Relaxed structures from a DFT study of amorphous Ru80O20; melt-quenched

They can include metastable forms, forms that only their symmetry keeps from distorting, and reference structures, such as a clean host or a free molecule. Many lattices were held, and may come from another functional. Learned potentials proposed many of the starting structures, and made any amorphous part.

A cell of the glass (28 O and 112 Ru atoms), relaxed in PBEsol with its volume free:
140
Lattice="12.143 0 0 0 12.143 0 0 0 12.143" pbc="T T T"
O 8.809 4.901 0.111
Ru 10.819 5.063 0.233
Ru 3.824 8.998 0.156
O 10.273 1.665 0.268
Ru 12.061 10.718 0.425
Ru 3.79 6.442 0.49
Ru 1.134 6.004 0.638
O 8.227 11.951 0.566
Ru 2.821 3.912 0.835
Ru 2.37 1.178 0.916
Ru 4.749 2.163 0.941
Ru 11.008 8.29 0.961
Ru 8.13 8.887 1.248
Ru 8.548 1.67 1.253
Ru 5.754 7.87 1.294
Ru 8.785 6.43 1.445
Ru 5.887 10.468 1.36
Ru 2.296 10.609 1.416
Ru 5.978 5.382 1.581
O 6.727 2.469 1.691
Ru 0.243 3.805 1.655
O 0.685 1.889 1.858
O 11.447 11.9 2.01
Ru 4.195 0.007 2.214
Ru 2.171 7.877 2.183
Ru 10.819 1.726 2.313
Ru 10.139 10.421 2.414
Ru 11.409 6.075 2.464
Ru 7.786 11.559 2.593
O 8.456 4.935 2.703
Ru 4.118 9.369 2.741
Ru 2.222 5.341 2.87
O 8.497 7.761 2.896
Ru 0.416 9.473 2.855
Ru 4.301 3.719 2.96
Ru 2.12 2.432 3.148
Ru 10.116 4.015 3.14
Ru 4.384 6.664 3.068
Ru 6.191 1.363 3.246
Ru 6.882 3.829 3.273
Ru 6.694 8.794 3.517
Ru 10.426 8.173 3.553
Ru 8.725 1.894 3.732
Ru 0.301 11.993 3.751
Ru 2.588 11.386 3.888
Ru 5.519 11.131 4.078
Ru 0.611 7.115 4.232
Ru 0.342 4.34 4.314
O 5.986 7.055 4.252
Ru 8.684 9.791 4.405
Ru 4.032 1.375 4.457
Ru 9.946 11.978 4.564
O 0.872 2.419 4.766
Ru 2.192 9.03 4.771
Ru 10.992 2.15 4.89
Ru 5.23 5.039 5.035
Ru 7.49 0.103 5.099
Ru 2.919 3.963 5.089
O 7.258 4.525 5.084
Ru 10.6 5.912 5.107
Ru 4.674 8.402 5.078
Ru 11.553 9.896 5.102
Ru 3.023 6.506 5.245
Ru 6.755 2.507 5.523
Ru 9.069 3.707 5.623
O 8.785 6.633 5.597
O 1.099 0.102 5.806
O 3.584 0.422 6.129
Ru 3.795 10.54 6.079
Ru 9.845 8.188 6.184
Ru 6.724 10.055 6.283
Ru 0.82 5.771 6.379
Ru 2.197 1.762 6.592
O 5.914 8.334 6.609
Ru 9.186 10.785 6.626
Ru 11.387 0.047 6.663
Ru 5.468 0.612 6.653
Ru 9.115 1.315 6.748
Ru 4.562 3.059 6.712
Ru 11.271 3.957 6.719
Ru 0.379 8.161 6.679
O 5.583 5.881 6.787
Ru 1.4 10.497 6.923
Ru 2.946 8.377 7.128
O 8.284 9.043 7.236
O 0.73 2.848 7.288
Ru 9.173 5.79 7.332
Ru 6.861 4.749 7.679
Ru 3.79 5.769 7.655
O 2.027 5.067 7.826
O 0.025 6.619 8.02
Ru 11.101 9.76 8.023
Ru 6.789 2.226 8.09
Ru 7.444 11.828 8.125
O 5.416 11.252 8.313
Ru 11.417 2.003 8.407
Ru 9.289 3.486 8.38
Ru 5.111 8.063 8.361
Ru 3.516 10.465 8.655
Ru 9.888 12.055 8.742
Ru 2.338 0.784 8.816
Ru 10.428 7.391 8.829
Ru 1.887 3.363 8.889
Ru 4.563 3.471 9.083
Ru 11.46 4.798 9.089
Ru 7.772 6.992 9.09
Ru 1.327 9.211 9.106
Ru 4.801 0.768 9.194
Ru 8.783 9.483 9.17
Ru 0.266 11.572 9.185
O 6.789 8.761 9.341
Ru 5.409 5.891 9.582
Ru 8.389 1.629 9.924
Ru 7.165 4.072 9.995
Ru 3.365 7.414 10.115
O 1.355 7.535 10.19
Ru 9.317 5.296 10.318
Ru 0.672 1.663 10.549
Ru 11.182 9.411 10.486
Ru 10.516 2.914 10.646
Ru 3.024 4.955 10.585
O 3.916 10.274 10.713
Ru 7.861 11.404 10.656
O 5.95 0.053 10.847
Ru 3.24 2.196 10.827
Ru 5.967 2.11 10.871
Ru 11.693 6.885 10.942
Ru 5.733 8.081 10.88
Ru 10.63 0.27 10.972
Ru 2.057 10.976 10.956
Ru 0.713 4.105 11.152
Ru 9.255 7.807 11.177
Ru 7.155 6.152 11.601
O 7.82 2.356 11.66
Ru 5.174 4.397 11.672
O 1 0.251 11.916
O 6.948 9.798 11.881
Ru 4.268 11.901 11.916
Ru 1.214 8.568 11.957
Ru 9.575 10.386 12.095

A cell of the glass (28 O and 112 Ru atoms), relaxed in PBEsol with its volume free:
140
Lattice="12.139 0 0 0 12.139 0 0 0 12.139" pbc="T T T"
Ru 8.896 4.382 0.026
Ru 9.756 0.034 0.231
Ru 4.221 3.161 0.234
O 4.64 6.432 0.228
Ru 2.755 11.515 0.275
Ru 1.768 4.242 0.406
Ru 11.755 8.221 0.423
Ru 5.435 10.779 0.394
Ru 11.388 4.701 0.524
Ru 9.227 9.021 0.484
Ru 10.327 2.398 0.875
O 7.042 4.821 0.885
O 5.822 8.861 0.875
Ru 8.008 6.614 1.026
O 6.01 2.545 1.076
O 2.512 7.617 1.132
Ru 0.567 2.155 1.311
Ru 11.412 10.518 1.282
Ru 7.705 11.169 1.497
Ru 5.66 0.697 1.733
Ru 0.877 6.423 1.689
Ru 3.124 1.496 1.792
Ru 4.466 7.546 1.787
O 4.407 4.262 1.908
Ru 10.383 6.713 1.861
Ru 1.52 9.575 1.874
Ru 1.183 0.001 2.148
Ru 8.324 1.382 2.067
O 6.369 7.02 2.268
Ru 7.317 8.825 2.332
Ru 6.24 3.937 2.49
Ru 10.59 0.397 2.639
Ru 9.838 4.278 2.672
O 3.61 9.149 2.659
Ru 3.628 11.251 2.66
O 8.038 3.261 2.757
Ru 0.329 4.133 2.781
O 8.722 5.984 2.771
Ru 2.78 4.681 2.892
Ru 9.54 10.017 2.892
O 3.599 6.452 3.185
Ru 11.696 8.356 3.188
Ru 6.172 11.397 3.725
Ru 1.727 2.348 3.803
Ru 0.111 10.701 3.825
O 5.407 2.744 3.891
Ru 4.302 1.048 4.048
O 6.485 5.123 3.981
Ru 1.749 6.911 3.969
Ru 9.162 7.541 3.985
Ru 5.144 9.11 3.957
O 10.651 1.642 4.187
Ru 11.462 6.028 4.161
Ru 8.504 11.977 4.214
Ru 6.452 7.042 4.317
Ru 2.464 9.455 4.333
Ru 8.912 2.556 4.401
Ru 7.672 9.471 4.779
Ru 2.002 12.107 4.759
Ru 11.428 3.266 4.957
Ru 6.588 1.616 5.115
Ru 3.726 3.251 5.1
Ru 1.5 4.632 5.126
O 0.069 0.069 5.173
Ru 10.311 9.596 5.26
Ru 9.41 4.989 5.405
Ru 4.189 10.984 5.528
Ru 0.469 8.39 5.626
O 9.695 11.389 5.555
Ru 7.072 4.196 5.699
O 4.976 4.553 5.946
Ru 3.373 7.567 5.884
Ru 7.886 6.887 6.218
Ru 10.439 7.197 6.194
Ru 5.797 8.969 6.363
Ru 0.34 10.76 6.403
Ru 6.699 11.517 6.357
Ru 2.032 2.19 6.599
O 2.192 6.02 6.616
O 0.135 2.598 6.653
Ru 5.418 6.362 6.664
Ru 4.7 1.055 6.84
O 7.598 1.315 6.806
Ru 9.077 2.728 6.899
Ru 2.44 9.495 7.053
Ru 11.079 4.776 7.243
Ru 8.646 8.974 7.314
Ru 2.397 11.995 7.398
Ru 4.089 3.602 7.534
O 8.029 10.822 7.648
Ru 0.508 6.877 7.658
O 10.042 1.296 7.806
Ru 6.547 2.754 7.797
Ru 11.095 9.034 7.829
Ru 8.345 4.945 7.856
O 11.17 11.066 7.917
Ru 4.64 10.837 7.977
Ru 4.48 8.146 8.246
Ru 3.293 5.96 8.317
O 0.6 4.959 8.405
Ru 6.929 7.423 8.498
Ru 11.305 2.514 8.552
Ru 10.044 6.811 8.582
Ru 5.802 5.091 8.852
Ru 6.808 9.893 8.929
Ru 0.7 10.56 8.911
Ru 3.448 1.491 9.02
Ru 5.954 0.535 9.119
Ru 1.786 3.397 9.059
Ru 0.985 0.969 9.42
Ru 2.308 8.473 9.411
Ru 10.647 0.171 9.539
Ru 10.154 4.492 9.807
Ru 2.878 11.25 9.832
Ru 9.157 8.687 9.936
Ru 7.607 3.607 10.041
Ru 11.964 7.926 10.005
O 9.27 10.744 9.952
O 7.765 0.828 10.089
Ru 5.249 2.924 10.08
Ru 8.111 6.03 10.15
Ru 4.588 9.611 10.276
Ru 0.535 5.329 10.427
Ru 4.236 7.053 10.492
Ru 9.547 2.077 10.637
Ru 3.24 4.675 10.627
Ru 12.008 2.838 10.952
Ru 10.933 10.201 10.968
Ru 7.677 11.266 11.132
Ru 6.812 8.802 11.193
Ru 4.583 0.764 11.278
Ru 1.257 9.792 11.335
Ru 2.231 1.907 11.417
Ru 5.751 5.088 11.373
Ru 10.186 6.594 11.406
O 6.992 6.892 11.542
Ru 1.833 7.096 11.476
Ru 0.225 0.194 11.69
Ru 7.08 1.611 11.778
O 3.771 9.807 12.102

A cell of the glass (28 O and 112 Ru atoms), relaxed in PBEsol with its volume free:
140
Lattice="12.1407 0 0 0 12.1407 0 0 0 12.1407" pbc="T T T"
Ru 8.889 4.394 0.027
O 4.629 6.485 0.194
Ru 4.208 3.166 0.252
Ru 2.77 11.479 0.26
Ru 9.721 12.136 0.257
Ru 11.682 8.207 0.4
Ru 9.08 9.135 0.408
Ru 5.408 10.772 0.385
Ru 1.776 4.199 0.492
Ru 11.391 4.667 0.533
O 5.871 8.853 0.835
Ru 10.299 2.38 0.889
O 7.053 4.828 0.917
O 6.007 2.551 1.101
Ru 8.018 6.622 1.054
O 2.541 7.65 1.052
Ru 11.464 10.514 1.229
Ru 0.542 2.136 1.363
Ru 7.655 11.159 1.543
Ru 0.89 6.441 1.587
Ru 5.645 0.699 1.745
Ru 3.106 1.457 1.764
Ru 4.51 7.584 1.772
O 4.447 4.306 1.912
Ru 10.382 6.647 1.891
Ru 1.5 9.296 1.907
Ru 8.307 1.372 2.089
Ru 1.167 12.071 2.103
O 6.356 7.003 2.309
Ru 7.32 8.796 2.351
Ru 6.26 3.937 2.522
Ru 10.586 0.351 2.623
O 3.624 9.183 2.622
Ru 3.641 11.261 2.644
Ru 9.868 4.253 2.741
O 8.06 3.25 2.786
Ru 0.398 4.201 2.758
O 8.729 5.952 2.794
Ru 2.825 4.744 2.875
Ru 9.531 9.993 2.876
O 3.586 6.534 3.207
Ru 11.593 8.347 3.196
Ru 6.156 11.399 3.744
Ru 1.788 2.385 3.809
Ru 0.081 10.69 3.822
O 5.406 2.745 3.911
Ru 1.688 7.004 3.864
O 6.524 5.118 4.024
Ru 5.153 9.104 3.97
Ru 4.282 1.053 4.056
O 10.671 1.645 4.14
Ru 9.123 7.477 4.053
Ru 11.44 6.002 4.225
Ru 8.501 11.962 4.21
Ru 2.469 9.52 4.305
Ru 8.907 2.523 4.438
Ru 6.471 7.036 4.377
Ru 1.977 12.109 4.749
Ru 11.468 3.28 4.814
Ru 7.659 9.48 4.776
Ru 6.58 1.608 5.128
Ru 3.755 3.269 5.133
Ru 1.548 4.645 5.123
O 0.046 0.078 5.156
Ru 10.283 9.56 5.254
Ru 4.178 10.989 5.538
O 9.705 11.369 5.526
Ru 9.485 4.904 5.582
Ru 0.46 8.395 5.56
Ru 7.118 4.144 5.724
Ru 3.458 7.634 5.703
O 5.03 4.543 5.992
Ru 10.458 7.152 6.248
Ru 7.895 6.81 6.322
Ru 6.684 11.516 6.348
O 2.416 6.057 6.416
Ru 5.825 8.979 6.428
Ru 0.29 10.759 6.385
Ru 2.057 2.272 6.689
O 0.129 2.882 6.708
Ru 5.419 6.364 6.703
Ru 4.664 1.072 6.845
O 7.584 1.283 6.834
Ru 9.058 2.662 6.959
Ru 11.625 4.835 6.964
Ru 2.398 9.502 7
Ru 8.596 8.951 7.304
Ru 2.364 11.999 7.386
Ru 4.156 3.588 7.586
O 8.086 10.849 7.561
O 10.184 1.289 7.748
Ru 0.577 7.061 7.651
Ru 6.584 2.717 7.851
Ru 8.3 4.87 7.911
Ru 11.028 9.021 7.876
O 11.107 11.036 7.885
Ru 4.606 10.827 7.98
Ru 4.261 8.078 8.118
Ru 3.195 5.82 8.317
Ru 11.29 2.639 8.539
O 1.143 5.245 8.484
Ru 10.099 6.685 8.604
Ru 6.732 7.573 8.561
Ru 5.834 5.132 8.91
Ru 6.866 10.037 8.906
Ru 0.658 10.565 8.878
Ru 3.406 1.47 9.031
Ru 5.898 0.531 9.149
Ru 1.736 3.357 9.132
Ru 0.942 0.962 9.437
Ru 2.24 8.55 9.436
Ru 10.601 0.212 9.485
Ru 2.831 11.207 9.825
Ru 10.14 4.461 9.87
Ru 9.197 8.632 9.88
O 9.211 10.749 9.902
Ru 11.913 7.913 10.017
O 7.707 0.781 10.127
Ru 5.195 2.955 10.088
Ru 7.569 3.614 10.11
Ru 8.12 6.073 10.106
Ru 4.602 9.56 10.203
Ru 4.321 6.984 10.363
Ru 0.552 5.319 10.505
Ru 9.498 2.026 10.651
Ru 3.201 4.702 10.693
Ru 10.884 10.239 10.911
Ru 11.96 2.811 10.972
Ru 6.816 8.762 11.107
Ru 7.671 11.226 11.178
Ru 4.553 0.776 11.306
Ru 2.195 1.887 11.435
Ru 5.734 5.085 11.416
Ru 10.168 6.566 11.431
Ru 1.878 7.148 11.404
Ru 1.156 9.857 11.394
O 7.016 6.874 11.56
Ru 0.167 0.206 11.713
Ru 7.056 1.586 11.811
O 3.803 9.78 12.028

A cell of the glass (28 O and 112 Ru atoms), relaxed in PBEsol with its volume free:
140
Lattice="12.1625 0 0 0 12.1625 0 0 0 12.1625" pbc="T T T"
Ru 8.73 6.475 0.156
Ru 11.427 0.117 0.258
Ru 6.985 8.197 0.454
Ru 4.83 10.368 0.456
O 10.398 1.807 0.749
Ru 3.043 8.627 0.918
Ru 8.524 1.271 1.047
Ru 4.587 5.066 1.008
Ru 0.557 9.523 1.031
Ru 1.9 3.935 1.117
O 3.202 6.623 1.095
O 5.1 8.358 1.145
Ru 7.166 4.684 1.223
Ru 1.175 6.476 1.221
Ru 7.339 10.792 1.392
Ru 1.828 1.354 1.615
Ru 4.081 2.584 1.609
O 8.237 3.136 1.697
Ru 9.84 10.999 1.735
Ru 2.657 11.107 1.696
Ru 11.881 2.73 1.755
Ru 10.171 8.269 1.941
Ru 10.859 5.795 2.007
Ru 5.102 0.06 2.176
Ru 6.499 2.294 2.252
Ru 5.934 6.856 2.317
Ru 12.009 0.072 2.657
Ru 8.566 6.368 2.678
Ru 7.892 8.759 2.891
O 10.874 4.017 2.969
Ru 3.283 6.677 3.086
Ru 0.548 4.692 3.228
Ru 8.093 0.389 3.279
Ru 5.479 4.519 3.281
Ru 1.877 9.225 3.303
Ru 11.565 9.751 3.294
Ru 0.175 7.279 3.49
Ru 3.041 3.953 3.623
Ru 3.534 1.395 3.697
Ru 4.066 10.467 3.767
Ru 6.555 10.589 3.934
Ru 0.925 2.144 4.033
O 8.867 2.189 3.957
Ru 1.856 11.799 4.002
O 8.485 5.018 4.123
O 11.322 1.061 4.209
O 6.589 1.521 4.218
Ru 9.279 10.634 4.311
Ru 5.289 8.104 4.389
Ru 7.39 3.438 4.472
Ru 10.027 8.009 4.463
Ru 6.988 6.124 4.728
Ru 5.29 0.268 5.13
Ru 1.84 5.753 5.071
Ru 2.928 7.971 5.233
Ru 11.608 11.476 5.215
Ru 9.593 0.993 5.253
Ru 4.455 5.785 5.272
Ru 4.827 2.808 5.399
Ru 7.541 8.91 5.494
Ru 11.81 3.926 5.556
Ru 0.185 8.891 5.581
O 8.609 7.174 5.658
Ru 11.626 6.438 5.776
Ru 2.264 10.314 5.861
Ru 2.328 3.359 6.007
O 1.225 1.752 6.109
O 10.288 5.075 6.147
Ru 5.086 9.983 6.143
Ru 3.102 0.87 6.234
O 10.615 2.488 6.209
O 8.103 0.879 6.419
O 7.732 3.536 6.421
Ru 10.045 9.729 6.525
Ru 7.326 11.241 6.566
Ru 6.113 7.251 6.794
Ru 6.093 4.602 6.879
O 11.508 0.185 7.008
Ru 1.484 7.222 7.162
Ru 6.757 2.112 7.365
O 2.125 11.541 7.422
Ru 11.999 2.035 7.511
Ru 3.389 5.152 7.477
Ru 0.154 10.588 7.528
Ru 5.061 0.05 7.618
Ru 0.745 4.868 7.606
Ru 8.539 7.844 7.627
Ru 3.96 7.969 7.626
O 9.107 10.996 7.699
Ru 4.271 2.717 7.824
Ru 11.372 8.163 7.898
Ru 10.362 5.664 8.049
Ru 3.488 10.312 8.327
Ru 6.17 9.735 8.433
Ru 7.806 5.718 8.515
O 9.103 4.305 8.789
O 1.092 1.32 8.864
O 8.208 1.494 8.855
O 10.682 1.86 8.947
Ru 3.015 0.739 9.018
Ru 5.242 6.148 8.972
Ru 1.516 8.946 8.991
Ru 1.887 3.178 9.064
Ru 9.703 0.125 9.153
Ru 7.091 12.056 9.209
Ru 8.815 9.717 9.306
O 11.397 11.169 9.32
Ru 6.353 3.762 9.369
Ru 2.566 6.563 9.362
Ru 11.713 4.018 9.61
Ru 12.102 6.49 9.729
Ru 5.203 1.576 9.934
Ru 7.1 7.841 9.903
Ru 4.004 4.178 9.993
Ru 9.613 7.37 9.992
Ru 3.792 8.611 10.231
Ru 11.402 9.21 10.245
Ru 4.79 11.247 10.226
Ru 0.701 12.141 10.294
O 5.264 7.322 10.625
Ru 7.777 2.028 10.707
Ru 8.419 4.56 10.683
Ru 10.504 1.846 10.89
Ru 1.551 4.945 10.896
O 2.259 1.122 10.969
Ru 6.961 10.197 10.999
O 10.217 3.84 11.125
Ru 2.509 10.451 11.239
Ru 1.397 8.058 11.273
Ru 6.324 5.804 11.38
Ru 8.91 11.742 11.465
Ru 0.845 2.403 11.551
O 0.033 10.686 11.589
O 3.267 4.516 11.782
Ru 5.713 3.117 11.883
Ru 6.328 0.485 12.046
Ru 9.217 9.23 11.974
Ru 3.794 0.55 12.12
Ru 11.248 7.354 12.077
Ru 11.659 4.703 12.159
